Relaxed structures: Fd-3m YPt2(111) on Pbcn Mo2C(010)

2 cells of YPt2(111) on 2 of Mo2C(010), with [10-1] along [001]; the film is strained by +1.0% and −3.5% in the plane and +1.1% along its normal. The learned potential PET-MAD placed the film on the substrate, for up to three pairs of terminations. DFT then relaxed up to 6 Å on each side of the interface, with the rest of the substrate held and the rest of the film rigid, and the same atoms of each slab alone.

The interface (16 C, 32 Mo, 24 Pt and 12 Y atoms), relaxed in r2SCAN+rVV10:
84
Lattice="0 5.2073 0 -9.4419 0 0 0 0 38.4" pbc="T T F"
C -7.083 3.9 6.875
C -2.362 3.9 6.875
Mo -5.833 0.239 7.207
Mo -1.112 0.239 7.207
Mo -8.335 2.352 7.209
Mo -3.614 2.352 7.209
C -7.082 1.297 8.405
C -2.361 1.297 8.405
Mo -5.819 3.008 8.421
Mo -1.098 3.008 8.421
Mo -8.344 4.793 8.421
Mo -3.623 4.793 8.421
Mo -5.933 0.425 9.997
Mo -1.212 0.425 9.997
Mo -8.231 2.175 9.996
Mo -3.51 2.175 9.996
C -4.721 3.903 10.006
C 0 3.903 10.006
C -4.721 1.301 11.465
C 0 1.301 11.465
Mo -5.929 3.016 11.463
Mo -1.208 3.016 11.463
Mo -8.236 4.793 11.466
Mo -3.515 4.793 11.466
Mo -5.889 0.425 13.007
Mo -1.135 0.415 13.013
Mo -8.291 2.183 13.015
Mo -3.563 2.19 13.006
C -7.088 3.91 13.015
C -2.345 3.908 13.008
Mo -5.856 3.014 14.447
Mo -3.589 4.799 14.413
C -7.088 1.303 14.514
C -2.34 1.311 14.483
Mo -1.11 3.04 14.468
Mo -8.315 4.781 14.476
Mo -1.204 0.449 16.046
Mo -3.462 2.223 16.021
C -4.764 3.903 16.002
Mo -5.995 0.41 16.077
Mo -8.209 2.189 16.067
C -0.006 3.909 16.092
Mo -3.464 4.932 17.169
Mo -5.862 2.877 17.441
Mo -1.22 2.953 17.425
C -4.652 1.3 17.521
Mo -8.204 4.834 17.459
C -9.438 1.292 17.608
Pt -8.117 2.225 18.886
Pt -3.381 3.439 19.172
Y -5.657 0.31 19.475
Y -1.3 0.428 19.534
Pt -5.852 2.918 20.374
Pt -8.187 4.522 20.386
Pt -1.03 3.04 20.499
Pt -3.599 1.558 21.02
Y -8.133 1.755 21.832
Y -3.395 4.187 22.125
Pt -6.521 4.341 22.603
Pt -1.591 1.506 22.66
Y -0.154 4.288 23.207
Y -5.116 1.639 23.318
Pt -7.277 0.352 24.896
Pt -2.553 0.352 24.896
Pt -0.194 1.656 24.895
Pt -7.274 2.956 24.896
Pt -2.556 2.955 24.896
Pt -4.915 4.26 24.895
Y -4.915 1.653 26.529
Y -0.194 4.257 26.529
Pt -8.09 1.653 27.094
Pt -3.369 4.257 27.094
Y -1.818 1.651 27.636
Y -6.538 4.255 27.636
Pt -9.094 0.48 29.282
Pt -4.002 0.496 29.27
Pt -6.525 1.48 29.267
Pt -8.723 3.1 29.27
Pt -4.373 3.083 29.282
Pt -1.804 4.084 29.267
Y -1.808 1.641 30.99
Y -6.529 4.244 30.99
Pt -5.027 1.672 31.535
Pt -0.306 4.276 31.535

The strained slab of Fd-3m YPt2(111) alone (24 Pt and 12 Y atoms), relaxed in r2SCAN+rVV10:
36
Lattice="0 5.2073 0 -9.4419 0 0 0 0 25.6" pbc="T T F"
Pt -8.187 1.961 6.688
Pt -3.463 3.99 6.683
Y -5.85 0.276 6.837
Y -1.128 0.461 6.833
Pt -5.822 2.859 7.965
Pt -1.099 3.085 7.97
Pt -3.503 1.594 8.09
Pt -8.226 4.354 8.096
Y -8.127 1.684 9.413
Y -3.406 4.265 9.408
Pt -1.687 1.498 10.029
Pt -6.4 4.447 10.027
Y -4.977 1.687 10.671
Y -0.257 4.258 10.672
Pt -7.265 0.366 12.294
Pt -2.541 0.366 12.294
Pt -0.182 1.67 12.293
Pt -7.262 2.97 12.294
Pt -2.544 2.97 12.294
Pt -4.904 4.274 12.293
Y -4.903 1.667 13.927
Y -0.182 4.271 13.927
Pt -8.078 1.668 14.492
Pt -3.357 4.271 14.492
Y -1.806 1.665 15.034
Y -6.527 4.269 15.034
Pt -9.082 0.494 16.68
Pt -3.99 0.51 16.668
Pt -6.513 1.494 16.665
Pt -8.711 3.114 16.668
Pt -4.361 3.098 16.68
Pt -1.792 4.098 16.665
Y -1.797 1.655 18.388
Y -6.518 4.258 18.388
Pt -5.015 1.686 18.933
Pt -0.294 4.29 18.933

The interface (16 C, 32 Mo, 24 Pt and 12 Y atoms), relaxed in r2SCAN+rVV10:
84
Lattice="0 5.2073 0 -9.4419 0 0 0 0 38.4" pbc="T T F"
C -7.083 1.304 7.062
C -2.362 1.304 7.062
Mo -6.102 3.021 7.284
Mo -1.381 3.021 7.284
Mo -8.051 4.79 7.285
Mo -3.33 4.79 7.285
C -9.44 3.905 8.592
C -4.719 3.905 8.592
Mo -5.931 0.409 8.656
Mo -1.21 0.409 8.656
Mo -8.233 2.192 8.657
Mo -3.513 2.192 8.657
C -4.721 1.301 10.138
C -0.001 1.301 10.138
Mo -5.919 3.012 10.11
Mo -1.198 3.012 10.11
Mo -8.246 4.797 10.113
Mo -3.526 4.797 10.113
C -7.081 3.904 11.648
C -2.36 3.904 11.648
Mo -5.875 0.409 11.655
Mo -1.155 0.409 11.655
Mo -8.287 2.193 11.656
Mo -3.566 2.193 11.656
C -7.083 1.296 13.135
C -2.368 1.297 13.134
Mo -5.895 3.018 13.149
Mo -1.179 3.013 13.143
Mo -8.275 4.785 13.148
Mo -3.556 4.79 13.138
C -4.714 3.902 14.639
C -0.013 3.895 14.634
Mo -5.915 0.418 14.68
Mo -1.225 0.406 14.694
Mo -8.254 2.171 14.672
Mo -3.515 2.177 14.7
Mo -5.896 2.993 16.103
Mo -1.2 2.996 16.116
Mo -8.275 4.785 16.106
Mo -3.53 4.798 16.124
C -0.025 1.272 16.233
C -4.717 1.292 16.274
Mo -6.081 0.384 17.608
Mo -8.135 2.168 17.582
Mo -3.36 2.192 17.646
C -7.087 3.872 17.629
Mo -1.361 0.468 17.664
C -2.345 3.922 17.68
Pt -0.128 2.438 19.745
Pt -7.196 3.883 19.705
Pt -2.44 3.92 19.767
Pt -4.799 0.071 19.853
Pt -7.163 1.275 19.913
Pt -2.474 1.301 19.995
Y -4.868 2.651 21.095
Y -0.046 5.131 21.108
Pt -8.03 2.7 22.037
Pt -3.233 5.053 22.094
Y -6.42 0.002 22.575
Y -1.754 2.551 22.569
Pt -8.805 1.103 24.094
Pt -4.089 1.401 24.118
Pt -6.521 2.555 24.277
Pt -8.964 3.718 24.334
Pt -4.236 3.991 24.328
Pt -1.802 5.173 24.342
Y -1.752 2.559 25.908
Y -6.473 5.163 25.908
Pt -4.92 2.561 26.479
Pt -0.199 5.164 26.479
Y -8.091 2.563 26.964
Y -3.37 5.166 26.964
Pt -5.718 1.264 28.709
Pt -1 1.268 28.695
Pt -3.354 2.568 28.68
Pt -5.721 3.872 28.695
Pt -0.997 3.868 28.709
Pt -8.075 5.172 28.68
Y -8.078 2.562 30.207
Y -3.357 5.166 30.207
Pt -1.814 2.554 30.991
Pt -6.535 5.157 30.991
Y -5.003 2.566 31.399
Y -0.282 5.17 31.399

The strained slab of Fd-3m YPt2(111) alone (24 Pt and 12 Y atoms), relaxed in r2SCAN+rVV10:
36
Lattice="0 5.2073 0 -9.4419 0 0 0 0 25.6" pbc="T T F"
Pt -4.869 5.14 7.05
Pt -7.194 1.213 7.107
Pt -2.473 1.245 7.109
Pt -0.149 2.524 7.052
Pt -7.187 3.842 7.064
Pt -2.465 3.823 7.061
Y -4.848 2.529 8.279
Y -0.126 5.135 8.284
Pt -8.052 2.58 9.209
Pt -3.331 5.079 9.207
Y -1.757 2.533 9.734
Y -6.474 5.133 9.734
Pt -8.81 1.062 11.289
Pt -4.097 1.392 11.284
Pt -6.553 2.533 11.438
Pt -1.831 5.139 11.437
Pt -8.996 3.669 11.484
Pt -4.269 3.993 11.487
Y -1.799 2.528 13.05
Y -6.52 5.131 13.05
Pt -4.966 2.529 13.622
Pt -0.246 5.133 13.622
Y -8.138 2.531 14.107
Y -3.417 5.135 14.107
Pt -1.046 1.237 15.837
Pt -3.401 2.537 15.822
Pt -5.767 3.84 15.837
Pt -8.122 5.14 15.822
Pt -5.765 1.232 15.851
Pt -1.044 3.836 15.851
Y -8.124 2.531 17.349
Y -3.404 5.134 17.349
Pt -1.861 2.522 18.134
Pt -6.582 5.126 18.134
Y -5.05 2.535 18.542
Y -0.329 5.138 18.542

The interface (16 C, 32 Mo, 24 Pt and 12 Y atoms), relaxed in r2SCAN+rVV10:
84
Lattice="0 5.2073 0 -9.4419 0 0 0 0 38.4" pbc="T T F"
C -7.083 1.304 7.262
C -2.362 1.304 7.262
Mo -6.102 3.021 7.483
Mo -1.381 3.021 7.483
Mo -8.051 4.79 7.484
Mo -3.33 4.79 7.484
C -9.44 3.905 8.791
C -4.719 3.905 8.791
Mo -5.931 0.409 8.855
Mo -1.21 0.409 8.855
Mo -8.233 2.192 8.856
Mo -3.513 2.192 8.856
C -4.721 1.301 10.337
C -0.001 1.301 10.337
Mo -5.919 3.012 10.31
Mo -1.198 3.012 10.31
Mo -8.246 4.797 10.312
Mo -3.526 4.797 10.312
C -7.081 3.904 11.848
C -2.36 3.904 11.848
Mo -5.875 0.409 11.855
Mo -1.155 0.409 11.855
Mo -8.287 2.193 11.856
Mo -3.566 2.193 11.856
C -7.085 1.304 13.328
C -2.348 1.296 13.335
Mo -5.885 3.015 13.34
Mo -1.17 3.022 13.346
Mo -8.27 4.785 13.343
Mo -3.562 4.802 13.334
C 0 3.903 14.846
Mo -5.912 0.417 14.86
Mo -1.206 0.41 14.9
Mo -8.236 2.175 14.885
Mo -3.52 2.196 14.858
C -4.712 3.908 14.85
Mo -5.934 3.005 16.334
Mo -8.245 4.754 16.333
C -4.734 1.299 16.39
C -0.01 1.297 16.43
Mo -1.155 3.067 16.377
Mo -3.541 4.808 16.364
Mo -3.429 2.264 17.705
Mo -6.063 0.361 17.769
Mo -1.4 0.557 17.816
Mo -8.058 1.988 17.841
C -7.07 3.785 17.946
C -2.337 3.976 18.011
Y -8.982 4.076 19.5
Y -3.905 0.711 20.048
Pt -2.46 3.558 20.038
Pt -7.125 0.939 20.154
Y -5.828 3.361 20.17
Y -0.739 1.294 20.894
Pt -7.853 2.553 22.256
Pt -0.852 3.753 22.337
Pt -5.6 1.063 22.43
Pt -3.12 2.263 22.393
Pt -8.013 5.153 22.523
Pt -3.257 4.829 22.558
Y -5.607 3.658 23.868
Y -0.888 1.079 24.112
Pt -4.064 1.111 24.636
Pt -8.792 3.637 24.601
Y -7.23 1.067 25.163
Y -2.51 3.671 25.163
Pt -2.486 1.07 26.818
Pt -4.848 2.369 26.819
Pt -0.124 2.369 26.819
Pt -7.207 3.673 26.818
Pt -4.845 4.973 26.819
Pt -0.127 4.973 26.819
Y -7.247 1.066 28.518
Y -2.526 3.669 28.518
Pt -0.936 1.066 28.99
Pt -5.657 3.67 28.99
Y -4.152 1.069 29.991
Y -8.873 3.673 29.991
Pt -6.526 2.36 31.13
Pt -1.805 2.389 31.125
Pt -6.526 4.993 31.125
Pt -1.805 4.963 31.13
Pt -8.84 1.071 31.167
Pt -4.119 3.674 31.167

The strained slab of Fd-3m YPt2(111) alone (24 Pt and 12 Y atoms), relaxed in r2SCAN+rVV10:
36
Lattice="0 5.2073 0 -9.4419 0 0 0 0 25.6" pbc="T T F"
Y -4.024 1.1 7.029
Y -8.729 3.6 7.069
Pt -7.063 1.143 7.521
Pt -2.396 3.548 7.515
Y -0.985 1.03 8.306
Y -5.673 3.682 8.303
Pt -8.025 4.847 9.634
Pt -3.318 5.073 9.626
Pt -8.156 2.24 9.815
Pt -3.424 2.471 9.845
Pt -5.729 1.064 9.929
Pt -1.006 3.665 9.903
Y -0.914 1.04 11.537
Y -5.64 3.667 11.539
Pt -4.023 1.006 12.024
Pt -8.75 3.689 12.019
Y -7.245 1.048 12.578
Y -2.524 3.652 12.578
Pt -2.501 1.051 14.233
Pt -4.862 2.35 14.234
Pt -0.138 2.351 14.234
Pt -7.221 3.654 14.233
Pt -4.859 4.954 14.234
Pt -0.141 4.954 14.234
Y -7.262 1.047 15.933
Y -2.541 3.65 15.933
Pt -0.95 1.047 16.406
Pt -5.671 3.651 16.406
Y -4.166 1.051 17.407
Y -8.887 3.654 17.407
Pt -6.54 2.341 18.546
Pt -1.82 2.37 18.541
Pt -1.819 4.944 18.546
Pt -6.541 4.974 18.541
Pt -8.855 1.052 18.582
Pt -4.134 3.655 18.582
